Relaxed structures: amorphous SiO2/HfO2 with an oxide layer of 75% Dy and 25% Bi

Each slab has the added oxide between SiO2 below and HfO2 above. Learned potentials melted, quenched and relaxed it. DFT then relaxed only its middle, for up to 12 steps.

A slab (Bi2Dy6Hf24O108Si24), relaxed in r2SCAN:
164
Lattice="10.5 0 0 0 10.5 0 0 0 29" pbc="T T F"
O 4.816 9.271 5.113
O 5.303 1.534 5.239
O 2.946 6.941 5.336
O 7.318 10.379 5.324
O 1.127 8.597 5.427
O 5.71 4.229 5.54
Si 5.718 0.02 5.687
O 1.994 0.681 5.757
O 5.503 6.865 5.821
Si 4.252 7.87 5.829
O 0.053 6.23 5.903
O 7.854 5.862 6.039
Si 1.434 7.113 6.022
O 9.991 10.393 6.03
Si 5.011 2.874 6.121
O 3.381 3.003 6.087
O 0.699 2.908 6.197
Si 8.499 0.38 6.336
O 8.59 2.023 6.314
Si 6.28 5.552 6.328
Si 1.025 9.971 6.256
Si 2.096 2.129 6.513
Si 9.253 5.872 6.871
Si 9.8 2.844 7.044
O 5.594 0.103 7.31
O 3.852 8.416 7.296
O 9.397 4.352 7.41
O 1.685 7.072 7.642
O 5.571 2.79 7.666
O 1.512 9.627 7.786
O 8.112 10.235 7.78
O 6.005 5.307 7.929
O 2.183 1.842 8.117
O 9.069 6.907 8.135
Si 2.499 8.381 8.177
O 10.091 1.973 8.38
Si 6.66 10.375 8.492
Si 5.738 3.947 8.805
Si 1.017 2.281 9.095
O 1.016 3.906 9.139
O 6.39 9.001 9.393
O 6.882 1.011 9.629
O 4.302 4.374 9.558
Si 9.595 7.138 9.655
O 0.104 8.367 9.815
O 2.689 8.64 9.756
O 6.748 3.662 10.019
O 10.278 5.838 10.343
O 1.185 1.646 10.556
Si 0.689 4.536 10.584
O 8.287 7.453 10.575
Si 7.005 8.483 10.83
Si 1.391 8.624 10.804
Si 7.646 0.88 11.068
Si 3.789 4.521 11.097
O 9.21 1.216 11.162
O 2.174 4.415 11.264
O 10.244 3.583 11.497
O 1.724 7.199 11.519
Si 6.404 3.408 11.611
O 7.561 9.848 11.569
Si 0.048 1.977 11.681
O 4.776 3.462 11.862
O 1.084 9.708 11.902
O 6.843 1.9 12.037
O 3.981 5.892 11.968
O 6.281 7.67 11.986
O 7.186 4.461 12.504
Si 2.748 6.721 12.631
Dy 7.927 6.432 12.957
O 0.367 1.716 13.221
O 9.913 7.584 13.546
O 3.372 7.833 13.61
O 1.767 5.941 13.73
Dy 10.363 9.933 13.757
Bi 4.795 9.431 14.008
O 9.719 5.1 14.109
O 3.487 0.452 14.231
Si 0.207 6.357 14.282
O 8.909 0.881 14.776
Dy 9.652 2.944 14.794
Bi 5.789 4.09 14.83
O 6.91 6.054 14.83
O 7.417 8.821 15.426
O 0.819 9.506 15.573
Dy 2.948 6.854 15.719
O 0.665 6.77 15.792
Dy 2.685 1.478 15.868
O 7.546 3.355 15.945
O 4.279 8.655 15.895
O 4.44 5.333 15.989
O 0.864 2.894 16.136
O 4.41 2.775 16.178
Dy 7.816 0.176 16.427
Hf 7.223 7.201 16.451
Hf 0.318 8.365 17.136
O 9.036 7.188 17.283
O 5.767 0.088 17.53
O 2.737 0.13 17.581
O 2.413 5.255 17.639
O 2.41 7.94 17.599
O 9.531 9.93 17.637
Hf 4.281 4.108 17.732
O 6.321 5.327 17.714
O 9.51 4.532 17.815
O 5.926 7.91 17.784
Hf 4.234 9.135 17.893
Hf 7.612 3.715 18.008
Hf 0.908 3.777 18.006
O 8.082 1.736 18.271
O 2.798 2.779 18.387
O 5.761 2.885 18.672
O 0.43 2.061 18.977
O 0.489 7.417 19.082
Hf 6.112 0.992 19.244
Hf 9.328 6.219 19.241
Hf 9.526 0.57 19.275
Hf 2.306 1.02 19.298
Hf 2.373 6.538 19.27
Hf 5.905 6.581 19.37
O 4.11 7.717 19.474
O 4.234 5.123 19.632
O 7.736 7.281 19.633
O 4.247 0.033 19.691
O 7.835 4.695 19.801
O 0.825 4.963 19.757
O 0.822 10.18 19.781
O 7.69 10.316 19.834
O 2.493 0.916 21.409
O 5.988 0.913 21.411
O 9.493 0.912 21.415
O 2.495 6.166 21.417
O 5.99 6.162 21.42
O 9.49 6.162 21.419
O 2.487 3.639 21.612
O 5.989 3.638 21.611
O 9.493 3.635 21.61
O 2.488 8.89 21.614
O 5.991 8.885 21.61
O 9.49 8.886 21.606
Hf 0.74 4.751 21.904
Hf 4.239 4.753 21.904
Hf 7.742 4.752 21.902
Hf 0.739 10.002 21.896
Hf 4.241 10 21.897
Hf 7.739 10.001 21.896
Hf 2.489 2.163 22.997
Hf 5.988 2.165 22.994
Hf 9.49 2.166 22.997
Hf 2.49 7.416 23.001
Hf 5.991 7.414 23.001
Hf 9.49 7.418 22.999
O 0.748 0.87 23.369
O 4.242 0.87 23.369
O 7.733 0.873 23.367
O 0.738 3.31 23.429
O 4.236 3.31 23.425
O 7.742 3.312 23.422
O 0.746 6.123 23.373
O 4.24 6.119 23.379
O 7.742 6.122 23.375
O 0.736 8.563 23.424
O 4.241 8.56 23.423
O 7.741 8.563 23.423

A slab (Bi2Dy6Hf24O108Si24), relaxed in r2SCAN:
164
Lattice="10.5 0 0 0 10.5 0 0 0 29" pbc="T T F"
O 3.835 1.949 5.093
O 5.42 7.312 5.092
O 4.566 9.791 5.175
O 4.214 4.76 5.34
O 7.179 9.641 5.253
O 2.009 0.063 5.526
O 2.869 7.014 5.631
O 0.617 8.298 5.583
O 9.753 10.49 5.585
Si 3.579 0.453 5.736
O 0.619 5.64 5.719
Si 5.799 8.831 5.658
Si 4.319 6.324 5.835
O 7.817 1.751 5.942
Si 3.627 3.347 5.939
Si 8.202 0.136 6.065
O 2.006 3.444 6.117
Si 0.658 9.84 6.081
O 9.778 3.491 6.227
Si 1.352 7.005 6.179
Si 0.667 4.243 6.549
Si 8.435 2.931 6.927
O 3.978 0.544 7.314
O 4.425 3.103 7.335
O 5.976 8.555 7.251
O 7.401 4.099 7.45
O 4.625 6.351 7.438
O 0.725 9.852 7.69
O 8.092 10.269 7.66
O 1.272 7.04 7.813
O 0.771 4.534 8.148
Si 4.677 1.736 8.173
O 8.822 2.155 8.294
Si 5.634 7.336 8.264
O 6.238 1.427 8.497
Si 7.788 0.97 8.708
O 6.863 6.361 8.714
Si 6.696 4.715 8.859
Si 0.968 5.902 8.965
O 5.16 4.628 9.337
Si 1.064 9.506 9.263
O 9.929 6.116 9.509
O 3.952 1.877 9.6
O 4.819 7.927 9.589
O 2.67 9.621 9.576
O 2.135 5.688 10.034
O 0.083 0.049 10.071
O 0.728 8.142 10.1
O 8.024 0.555 10.237
O 7.466 4.084 10.165
O 8.743 8.552 10.227
Si 9.821 7.357 10.523
Si 3.926 9.072 10.462
Dy 4.091 5.82 10.791
Si 9.156 10.04 10.774
O 4.741 10.364 10.989
Si 4.563 1.505 11.077
Bi 1.505 2.474 11.203
O 6.004 2.151 11.393
Si 6.71 3.63 11.56
O 3.581 8.126 11.736
O 9.778 6.893 12.031
O 3.424 2.101 12.059
O 5.511 4.636 12.052
O 0.969 4.2 12.336
O 9.258 10.005 12.372
O 0.808 1.305 12.695
O 7.839 3.604 12.714
O 3.094 5.794 13.247
Si 1.676 5 13.551
Dy 10.172 8.272 13.714
Bi 9.585 1.318 13.783
Dy 8.871 5.181 13.772
Hf 3.612 8.149 13.809
O 5.406 7.001 13.899
O 0.581 6.052 14.149
O 8.249 7.308 14.158
Dy 4.972 4.789 14.305
O 1.844 8.919 14.257
O 4.797 9.644 14.286
O 1.945 3.919 14.77
Si 6.79 7.085 14.804
O 9.844 10.095 14.886
O 6.913 5.462 15.08
O 0.744 1.628 15.514
O 9.378 4.501 15.795
O 6.577 8.335 15.837
Si 5.188 9.23 15.826
Si 1.899 2.707 15.888
Hf 1.037 9.936 16.009
O 3.21 1.806 16.141
O 3.976 8.129 16.087
O 4.095 4.765 16.164
O 0.182 8.052 16.195
Dy 0.703 5.828 16.425
O 5.198 10.398 16.919
O 1.687 3.535 17.319
O 10.494 0.024 17.598
Hf 8.489 4.617 17.579
O 2.347 6.396 17.637
O 2.501 9.809 17.634
O 7.478 2.675 17.748
O 7.384 6.371 17.692
Hf 3.855 1.07 17.924
Dy 9.057 8.085 17.864
Hf 3.462 4.693 18.011
O 9.874 5.94 18.034
O 7.911 10.088 17.957
Hf 3.482 7.897 18.203
O 4.617 3.025 18.348
Hf 9.04 1.28 18.375
O 9.821 3.244 18.503
O 5.353 8.395 18.831
O 4.565 6.077 18.894
O 5.226 0.894 19.419
Hf 6.315 2.746 19.391
Hf 6.419 6.563 19.395
O 10.357 8.504 19.402
Hf 1.088 9.909 19.41
Hf 6.56 9.873 19.373
O 2.445 1.345 19.452
Hf 1.07 2.903 19.457
O 7.253 4.619 19.682
O 10.409 1.145 19.843
O 2.392 4.362 19.811
O 7.695 1.238 19.925
O 7.66 8.139 19.881
O 2.613 8.477 19.863
O 1.249 2.921 21.532
O 6.494 2.937 21.53
O 1.253 6.424 21.533
O 6.498 6.426 21.531
O 1.246 9.929 21.526
O 6.496 9.924 21.523
O 3.773 2.93 21.73
O 9.023 2.93 21.725
O 3.776 6.428 21.726
O 9.028 6.424 21.72
O 3.773 9.929 21.718
O 9.02 9.926 21.73
Hf 2.658 1.178 22.012
Hf 7.91 1.178 22.012
Hf 2.66 4.679 22.018
Hf 7.907 4.679 22.015
Hf 2.66 8.179 22.01
Hf 7.909 8.173 22.012
Hf 5.244 2.93 23.116
Hf 10.494 2.925 23.114
Hf 5.245 6.429 23.116
Hf 10.493 6.424 23.113
Hf 5.244 9.928 23.106
Hf 10.496 9.925 23.111
O 1.287 1.173 23.486
O 4.097 1.177 23.537
O 6.536 1.18 23.479
O 9.347 1.179 23.539
O 1.287 4.674 23.488
O 4.096 4.682 23.547
O 6.538 4.681 23.49
O 9.346 4.679 23.542
O 1.287 8.181 23.48
O 4.097 8.182 23.537
O 6.538 8.179 23.483
O 9.347 8.171 23.539

A slab (Bi2Dy6Hf24O108Si24), relaxed in r2SCAN:
164
Lattice="10.5 0 0 0 10.5 0 0 0 29" pbc="T T F"
O 3.696 0.195 5.127
O 1.957 2.213 5.165
O 0.95 10.071 5.214
O 6.264 9.827 5.327
O 7.103 7.134 5.5
O 8.821 9.131 5.51
Si 2.177 0.62 5.587
O 6.562 4.452 5.595
O 9.173 5.46 5.591
O 1.336 4.87 5.681
O 0.394 7.495 5.842
O 3.919 3.954 5.94
Si 5.102 0.3 5.984
Si 2.313 3.588 6.031
Si 7.601 5.665 6.037
Si 7.304 8.705 5.955
Si 10.387 9.056 5.998
O 5.554 1.892 6.103
Si 0.138 5.901 6.192
Si 5.445 3.518 6.397
O 2.238 0.575 7.196
O 10.259 9.547 7.541
O 4.855 10.169 7.468
O 2.057 3.175 7.579
O 6.982 8.707 7.569
O 7.612 5.646 7.66
O 0.058 5.784 7.806
O 5.776 3.847 7.987
Si 1.889 1.726 8.263
Si 5.565 8.991 8.333
O 4.657 7.613 8.373
O 0.335 1.472 8.659
Si 6.919 4.729 8.791
Si 10.296 10.442 8.869
O 2.301 6.748 8.976
Si 0.894 5.955 9.216
O 2.74 1.206 9.552
Si 3.588 7.482 9.599
O 8.799 10.471 9.581
O 7.484 3.602 9.821
O 6.405 5.926 9.764
O 6.15 9.511 9.775
O 0.885 9.807 9.873
O 1.214 4.57 10.021
O 3.377 9.084 10.016
O 0.053 6.877 10.201
O 8.316 8.053 10.428
Si 7.716 9.541 10.423
Si 2.321 10.325 10.364
O 5.764 1.757 10.853
O 4.239 6.747 10.881
Si 6.441 3.159 11.076
Si 5.623 5.9 11.198
O 5.311 4.299 11.343
Si 9.638 7.615 11.286
Si 0.997 4.11 11.585
Dy 4.996 10.484 11.653
O 2.681 0.113 11.887
O 1.304 2.55 11.89
O 9.885 4.15 11.875
O 7.292 9.959 11.92
Bi 9.328 2.037 12.004
O 10.291 8.893 12.043
O 7.46 3.152 12.352
O 6.487 6.445 12.43
O 9.265 6.676 12.549
O 1.846 5.091 12.584
O 4.973 8.948 13.258
Dy 8.483 4.744 13.615
Dy 2.214 1.505 13.653
Dy 7.018 8.225 13.659
O 4.348 0.829 13.891
O 4.214 5.177 13.86
O 9.423 2.426 14.019
Si 2.616 4.872 14.018
Bi 10.319 8.152 14.104
Si 4.662 9.889 14.544
O 2.295 3.435 14.621
O 8.789 9.523 14.559
O 8.502 6.871 14.807
O 6.692 4.708 14.961
O 2.139 6.085 15.012
O 0.991 0.403 15.076
Si 5.22 5.362 15.114
O 5.709 6.895 15.48
O 5.992 9.665 15.503
Dy 9.395 0.874 15.575
O 3.557 9.344 15.6
O 8.891 4.417 16.126
O 4.539 4.647 16.425
Hf 7.7 6.094 16.375
O 1.121 8.01 16.352
Si 2.031 6.726 16.481
Dy 1.73 9.925 16.871
Hf 5.01 8.799 17.114
O 3.41 7.171 17.339
O 8.174 1.34 17.449
O 9.277 7.219 17.445
O 10.461 2.232 17.462
O 1.29 5.665 17.482
O 9.932 9.979 17.469
O 6.7 7.567 17.649
O 2.981 2.26 17.675
Hf 8.56 3.391 17.807
O 6.482 2.93 17.971
Hf 1.337 3.602 18.06
Hf 4.616 3.579 18.077
Hf 8.308 8.986 18.147
O 3.749 10.033 18.131
O 6.409 9.948 18.194
O 7.708 5.211 18.352
O 10.139 4.438 18.9
O 2.881 4.443 19.046
Hf 10.181 6.402 19.036
Hf 10.104 0.907 19.13
Hf 6.849 1.195 19.118
O 1.35 10.401 19.11
O 5.109 5.157 19.237
Hf 3.027 0.988 19.302
Hf 3.254 6.379 19.288
Hf 6.565 6.462 19.372
O 4.881 2.002 19.679
O 1.342 2.36 19.745
O 1.421 7.263 19.685
O 4.858 7.644 19.718
O 8.489 10.274 19.659
O 8.506 2.384 19.752
O 8.451 7.55 19.758
O 3.167 1.102 21.398
O 6.672 1.102 21.398
O 10.171 1.102 21.399
O 3.175 6.353 21.398
O 6.676 6.352 21.395
O 10.172 6.351 21.397
O 3.176 3.63 21.599
O 6.678 3.631 21.596
O 10.175 3.63 21.597
O 3.175 8.881 21.593
O 6.673 8.88 21.59
O 10.175 8.88 21.593
Hf 1.424 2.518 21.884
Hf 4.927 2.52 21.883
Hf 8.425 2.518 21.885
Hf 1.425 7.769 21.88
Hf 4.924 7.769 21.878
Hf 8.424 7.768 21.878
Hf 3.176 5.104 22.985
Hf 6.678 5.107 22.983
Hf 10.175 5.104 22.985
Hf 3.173 10.355 22.983
Hf 6.673 10.353 22.982
Hf 10.173 10.354 22.983
O 1.422 1.15 23.357
O 4.921 1.151 23.355
O 8.423 1.151 23.359
O 1.424 3.958 23.412
O 4.928 3.96 23.409
O 8.426 3.961 23.409
O 1.426 6.399 23.353
O 4.927 6.4 23.352
O 8.425 6.403 23.356
O 1.424 9.209 23.405
O 4.924 9.208 23.406
O 8.422 9.21 23.402

A slab (Bi2Dy6Hf24O108Si24), relaxed in r2SCAN:
164
Lattice="10.5 0 0 0 10.5 0 0 0 29" pbc="T T F"
O 8.274 3.358 5.01
O 6.327 1.685 5.091
O 5.627 4.313 5.326
O 10.084 5.055 5.419
O 4.597 10.316 5.452
O 1.891 0.118 5.55
Si 6.782 3.162 5.582
O 0.167 2.249 5.725
Si 9.652 3.538 5.866
O 1.067 7.062 5.872
O 9.02 7.674 5.892
O 9.786 10.264 5.851
Si 5.993 0.391 6.019
O 7.184 9.766 5.954
O 3.271 8.268 6.091
O 3.303 5.57 6.167
Si 10.114 6.482 6.23
Si 3.222 9.884 6.172
Si 0.534 0.724 6.254
Si 8.67 9.215 6.382
Si 4.653 4.762 6.591
Si 2.508 6.942 6.584
O 6.888 3.154 7.21
O 4.352 3.371 7.428
O 9.363 3.619 7.449
O 5.704 0.952 7.543
O 5.41 5.811 7.557
O 3.261 10.345 7.724
O 9.987 6.098 7.822
O 0.81 0.624 7.883
Si 5.638 2.513 8.016
O 8.748 9.251 8.004
O 2.224 7.022 8.176
Si 9.175 4.836 8.488
O 6.569 7.898 8.502
Si 2.168 0.381 8.773
O 7.698 5.417 8.752
Si 6.348 6.304 8.757
Si 7.741 8.818 9.187
O 5.356 2.604 9.595
Si 2.046 7.854 9.587
O 1.718 9.496 9.581
O 2.774 1.567 9.682
O 7.13 10.199 9.798
O 9.97 4.678 9.903
O 5.704 5.857 10.182
O 0.811 7.072 10.313
O 8.385 7.923 10.372
Si 4.129 1.976 10.511
O 3.361 7.761 10.468
O 4.847 0.589 11.012
Si 0.24 5.685 10.971
Si 6.304 10.394 11.163
Si 6.141 5.147 11.623
O 3.872 2.836 11.824
O 1.337 4.915 11.838
Si 8.378 7.315 11.896
O 6.045 8.971 11.86
O 6.784 3.744 11.963
O 9.585 6.237 12.004
Dy 4.542 7.486 12.132
O 7.033 6.409 12.215
O 7.062 0.644 12.392
O 4.708 5.33 12.384
O 8.5 8.456 13.001
Bi 1.176 9.407 13.124
Dy 5.665 2.211 13.199
Dy 2.867 4.641 13.251
O 2.813 7.352 13.525
O 2.602 0.381 13.571
Hf 6.871 9.509 13.839
O 8.911 2.271 14.012
O 10.165 10.42 14.243
O 5.536 7.974 14.27
O 0.99 2.272 14.44
Bi 8.382 4.228 14.413
O 3.577 2.81 14.479
O 5.515 0.349 14.598
Si 2.467 1.589 14.686
Si 10.087 1.474 14.755
O 6.544 3.385 14.921
O 4.521 5.537 15.056
Si 2.325 7.331 15.082
O 1.254 8.589 15.129
O 1.677 5.884 15.353
Si 5.101 6.971 15.48
O 7.876 9.412 15.526
O 3.657 7.698 16.104
O 2.616 1.057 16.172
Dy 4.881 3.689 16.227
O 9.715 4.054 16.171
Hf 9.633 9.173 16.178
O 9.699 7.245 16.295
O 9.892 1.127 16.351
O 6.333 6.882 16.509
Dy 4.45 10.486 16.487
Hf 0.225 5.658 16.948
O 5.238 1.838 17.335
Hf 10.078 2.545 17.833
O 5.659 9.373 17.932
O 1.224 3.659 17.984
O 8.655 9.127 18.049
O 2.263 9.256 18.005
O 1.82 6.157 18.157
Hf 6.973 7.771 18.216
O 5.012 4.304 18.3
O 8.388 3.197 18.448
O 9.778 5.731 18.694
Hf 3.105 7.588 18.666
O 5.055 7.184 18.818
O 10.227 0.953 19.126
Hf 5.274 2.384 19.257
O 7.175 6.141 19.446
O 3.908 0.882 19.511
Hf 1.807 4.644 19.716
Dy 1.757 10.449 19.708
O 6.63 0.925 19.761
Hf 8.581 4.642 19.781
Hf 5.274 9.914 19.849
Hf 8.81 10.131 19.809
Hf 5.215 5.432 19.912
O 3.449 3.499 20.24
O 3.26 6.093 20.161
O 7.044 8.818 20.213
O 6.615 3.723 20.338
O 10.454 3.732 20.33
O 3.422 8.866 20.305
O 10.381 9.085 20.32
O 1.65 4.83 21.947
O 5.151 4.834 21.948
O 8.642 4.835 21.949
O 1.649 10.079 21.942
O 5.151 10.083 21.943
O 8.641 10.083 21.943
O 1.653 2.304 22.137
O 5.154 2.306 22.143
O 8.652 2.307 22.141
O 1.652 7.553 22.139
O 5.152 7.555 22.143
O 8.651 7.556 22.141
Hf 3.403 3.419 22.429
Hf 6.902 3.424 22.432
Hf 10.403 3.419 22.429
Hf 3.404 8.668 22.426
Hf 6.902 8.673 22.429
Hf 10.403 8.667 22.425
Hf 1.653 0.832 23.525
Hf 5.153 0.833 23.529
Hf 8.651 0.834 23.527
Hf 1.652 6.082 23.529
Hf 5.153 6.083 23.533
Hf 8.651 6.085 23.532
O 3.402 4.788 23.902
O 6.9 4.79 23.91
O 10.401 4.788 23.9
O 3.402 10.037 23.897
O 6.901 10.039 23.905
O 10.4 10.038 23.895
O 3.402 1.978 23.955
O 6.903 1.981 23.955
O 10.404 1.979 23.954
O 3.402 7.23 23.956
O 6.904 7.232 23.957
O 10.403 7.23 23.955

A slab (Bi2Dy6Hf24O108Si24), relaxed in r2SCAN:
164
Lattice="10.5 0 0 0 10.5 0 0 0 30" pbc="T T F"
O 10.432 10.447 5.349
O 2.629 0.649 5.45
O 0.204 5.222 5.447
O 7.85 9.579 5.472
O 0.784 2.546 5.628
O 2.8 4.302 5.567
O 8.093 5.905 5.638
O 5.471 4.987 5.679
O 6.049 7.687 5.832
O 9.876 7.841 5.801
O 5.212 10.276 5.846
Si 1.084 0.961 5.931
Si 1.238 4.073 6.028
Si 9.383 9.387 6.042
Si 6.55 6.152 6.145
Si 9.622 6.257 6.148
O 4.524 2.376 6.162
Si 6.425 9.243 6.23
Si 4.026 0.804 6.319
Si 4.257 4.004 6.262
O 1.032 0.646 7.518
O 1.184 4.244 7.64
O 9.28 9.691 7.647
O 6.723 6.075 7.74
O 4.113 4.438 7.819
O 9.85 6.064 7.766
O 6.734 9.429 7.832
O 3.598 0.367 7.852
Si 2.177 0.593 8.641
Si 8.024 10.09 8.596
O 7.815 1.216 8.686
Si 0.467 5.274 8.66
O 5.628 2.714 8.966
Si 4.86 4.076 9.222
O 1.541 6.224 9.346
Si 6.639 6.476 9.324
O 2.064 9.792 9.623
O 2.108 1.97 9.663
O 10.012 4.526 9.745
Si 6.553 1.596 9.757
O 5.929 7.858 9.831
O 5.696 5.28 9.872
O 8.121 6.437 9.976
O 8.31 9.424 10.004
O 5.799 0.105 10.099
O 3.928 3.662 10.484
Si 9.097 5.421 10.797
Si 5.925 9.141 10.84
Si 2.496 3.055 10.866
Si 1.365 6.16 10.956
Si 1.558 9.085 10.994
O 10.482 9.072 11.038
O 6.708 2.195 11.222
O 1.758 4.58 11.342
O 2.108 7.537 11.368
O 10.347 6.257 11.528
Si 8.91 9.389 11.572
O 8.253 4.635 11.84
O 4.62 8.972 11.835
O 7.14 9.026 11.954
O 9.002 0.389 12.161
O 2.601 2.47 12.347
O 2.189 9.883 12.272
Dy 5.162 2.247 12.684
Si 3.656 9.654 12.94
O 9.179 8.426 13.006
O 4.225 0.501 13.555
O 9.705 2.834 13.608
Dy 1.143 3.786 13.627
O 5.481 4.179 13.619
Dy 7.792 4.069 13.787
Hf 9.012 1.023 13.995
Bi 7.288 7.993 14.014
O 7.1 1.914 14.104
Bi 0.508 8.326 14.214
O 3.34 8.741 14.296
O 8.71 6.02 14.486
O 0.204 10.427 14.718
O 3.128 4.589 14.93
O 7.631 9.85 14.909
Si 4.685 4.086 15.051
O 1.497 2.544 15.274
O 4.652 2.462 15.411
O 0.5 5.213 15.478
O 5.429 7.604 15.591
Si 4.19 8.619 15.722
Dy 2.84 0.958 15.757
Si 9.396 5.444 15.851
Dy 6.439 0.998 15.989
O 8.707 3.94 16.04
O 5.52 4.947 16.118
O 8.833 1.213 16.225
O 10.412 8.265 16.169
O 4.655 10.108 16.152
Hf 2.009 3.981 16.654
O 3.299 7.854 16.846
Hf 10.136 10.182 16.867
O 8.724 6.277 17.062
Hf 4.982 6.454 17.336
O 1.615 10.267 17.38
O 2.674 2.231 17.555
Hf 8.977 2.73 17.652
O 0.367 3.982 17.777
O 3.261 5.118 17.829
O 6.996 2.106 18.074
O 6.445 7.841 18.145
O 9.092 9.286 18.264
O 10.322 1.377 18.38
Hf 8.541 7.459 18.587
O 5.706 5.198 18.836
Dy 1.923 8.087 18.776
Hf 1.693 1.243 19.041
O 10.434 6.834 19.033
O 4.471 0.068 19.127
O 8.905 4.151 19.224
O 4.072 7.304 19.224
Hf 5.364 8.847 19.529
Hf 0.342 4.905 19.572
Hf 5.783 1.567 19.752
Hf 3.872 4.931 19.795
O 4.424 3.045 19.894
O 1.654 3.175 20.045
Hf 7.149 4.507 20.044
O 2.029 6.083 20.032
O 1.765 9.969 20.041
O 6.846 10.204 20.107
O 7.754 6.509 20.328
O 7.127 2.749 20.809
O 5.505 5.163 21.534
O 5.552 8.34 21.51
O 0.314 4.869 21.66
O 0.447 1.258 21.824
O 0.417 8.174 21.824
O 2.871 8.309 21.82
O 5.683 1.343 21.877
O 2.949 4.847 21.879
O 2.888 1.191 21.965
Hf 2.048 3.055 22.107
Hf 1.842 6.51 22.126
Hf 6.875 10.004 22.113
O 8.143 4.548 22.169
Hf 1.76 10.005 22.19
Hf 7.084 6.374 22.297
O 8.119 8.4 22.34
O 8.194 0.915 22.765
Hf 4.358 8.282 23.234
Hf 6.995 2.853 23.255
Hf 9.722 4.733 23.353
Hf 4.478 4.983 23.388
Hf 9.78 8.075 23.391
Hf 4.41 1.096 23.487
Hf 9.955 1.396 23.486
O 0.719 3.059 23.633
O 3.634 3.06 23.558
O 0.528 6.485 23.695
O 3.215 6.6 23.724
O 5.707 6.812 23.671
O 5.653 9.819 23.683
O 8.588 6.425 23.814
O 3.104 9.942 23.796
O 0.127 9.97 23.839
O 8.806 3.005 24.195
O 6.166 4.338 24.175
O 5.936 1.786 24.495

A slab (Bi2Dy6Hf24O108Si24), relaxed in r2SCAN:
164
Lattice="10.5 0 0 0 10.5 0 0 0 29" pbc="T T F"
O 8.019 7.15 5.178
O 6.321 9.27 5.283
O 5.318 6.712 5.429
O 8.17 0.663 5.633
O 4.869 4.063 5.57
O 5.598 1.404 5.805
O 0.346 6.641 5.825
Si 6.573 7.713 5.756
O 3.066 2.214 5.983
Si 6.651 0.181 6.07
O 2.818 5.676 6.076
O 0.367 1.914 6.221
Si 4.449 5.534 6.17
Si 9.285 6.987 6.216
Si 4.62 2.615 6.303
O 8.524 3.012 6.402
Si 9.27 1.555 6.498
O 1.88 10.378 6.548
Si 1.857 1.486 6.78
Si 1.638 6.504 6.827
O 9.398 8.479 6.869
O 8.886 5.684 7.098
O 2.342 7.92 7.146
O 6.735 7.722 7.375
Si 8.494 4.187 7.515
O 6.513 10.289 7.668
O 9.37 0.597 7.821
O 4.791 5.529 7.765
Si 1.972 9.331 7.781
O 4.869 2.918 7.904
Si 9.541 9.507 8.124
O 7.057 4.287 8.215
O 1.124 5.967 8.293
O 2.27 1.735 8.368
O 9.59 3.572 8.543
Si 6.81 8.898 8.485
Si 5.484 4.293 8.56
O 0.569 9.319 8.618
O 3.149 9.835 8.773
O 8.319 9.032 9.117
O 5.646 8.766 9.567
Si 1.208 6.171 9.924
Si 1.806 1.576 9.952
Si 4.21 9.453 10.012
Si 10.021 3.706 10.085
O 5.338 4.252 10.129
O 0.541 2.499 10.284
O 10.462 5.226 10.437
O 2.55 5.66 10.561
O 0.854 7.653 10.644
O 1.53 0.109 10.685
O 4.707 0.307 10.809
O 3.007 2.236 10.783
O 3.553 8.457 11.023
O 8.835 3.437 11.152
Si 0.937 9.266 11.424
Si 5.324 4.125 11.711
Si 3.969 1.403 11.775
O 9.858 9.408 11.751
O 5.063 2.601 12.207
O 4.647 5.415 12.338
Dy 2.994 6.861 12.288
O 6.798 4.317 12.385
Si 8.393 4.08 12.555
Bi 7.51 10.211 12.628
Dy 9.932 7.431 12.822
O 1.547 8.694 12.833
O 8.785 5.569 12.977
O 7.603 8.182 13.006
O 3.45 1.008 13.2
Dy 6.431 6.391 13.392
O 8.695 2.975 13.697
O 1.295 6.305 13.723
O 5.975 0.061 14.024
O 4.556 7.295 14.36
O 8.609 0.418 14.492
Dy 4.815 2.054 14.628
O 4.902 4.227 14.902
O 9.807 8.274 14.916
Si 8.543 2.029 14.991
O 1.003 10.242 15.099
Bi 1.265 4.552 15.237
Dy 1.681 7.965 15.223
O 6.973 6.378 15.471
Dy 5.293 9.177 15.611
O 7.126 2.259 15.741
O 3.019 1.72 15.793
O 10.041 5.561 15.772
O 9.895 1.942 15.899
Si 2.218 0.377 16.001
Hf 4.636 5.832 15.962
O 3.194 9.559 16.015
Hf 9.711 10.152 16.034
O 2.623 5.972 16.108
Hf 8.733 6.955 16.111
O 5.133 7.576 17.069
O 8.457 8.838 17.069
O 5.902 0.11 17.224
O 0.693 7.893 17.296
O 1.264 0.473 17.415
O 1.254 3.745 17.442
O 8.631 3.395 17.716
O 8.779 0.698 17.775
Hf 7.03 2.007 17.847
O 4.996 5.165 17.862
Hf 10.382 2.346 18.048
O 8.952 6.543 18.13
O 5.095 2.189 18.369
Si 10.312 7.433 18.56
Hf 5.045 7.215 18.967
O 3.616 8.947 18.998
Hf 4.997 0.012 19.053
Hf 8.179 9.687 19.083
Hf 1.723 4.728 19.213
Hf 8.451 4.743 19.244
O 6.387 8.813 19.273
Hf 1.727 10.094 19.264
Hf 4.949 3.95 19.407
O 10.07 8.829 19.371
O 6.958 3.444 19.475
O 10.319 3.791 19.537
O 6.951 0.79 19.638
O 0.184 1.01 19.64
O 0.356 6.36 19.633
O 3.196 0.828 19.687
O 3.077 3.467 19.677
O 6.74 6.114 19.707
O 3.371 6.165 19.677
O 1.6 4.944 21.327
O 5.095 4.945 21.33
O 8.605 4.947 21.329
O 1.595 10.195 21.322
O 5.105 10.196 21.323
O 8.6 10.197 21.322
O 1.604 2.223 21.51
O 5.098 2.224 21.515
O 8.601 2.223 21.516
O 1.601 7.469 21.52
O 5.1 7.471 21.518
O 8.598 7.472 21.518
Hf 3.35 1.105 21.801
Hf 6.85 1.106 21.804
Hf 10.352 1.104 21.802
Hf 3.35 6.352 21.812
Hf 6.849 6.355 21.809
Hf 10.349 6.353 21.812
Hf 1.603 3.688 22.908
Hf 5.099 3.688 22.911
Hf 8.603 3.688 22.909
Hf 1.6 8.939 22.907
Hf 5.101 8.94 22.906
Hf 8.6 8.943 22.907
O 3.35 2.535 23.336
O 6.85 2.542 23.332
O 10.354 2.539 23.329
O 3.346 4.979 23.286
O 6.85 4.982 23.28
O 10.354 4.981 23.287
O 3.352 7.789 23.338
O 6.848 7.792 23.336
O 10.348 7.791 23.335
O 3.348 10.229 23.269
O 6.852 10.235 23.278
O 10.349 10.233 23.277
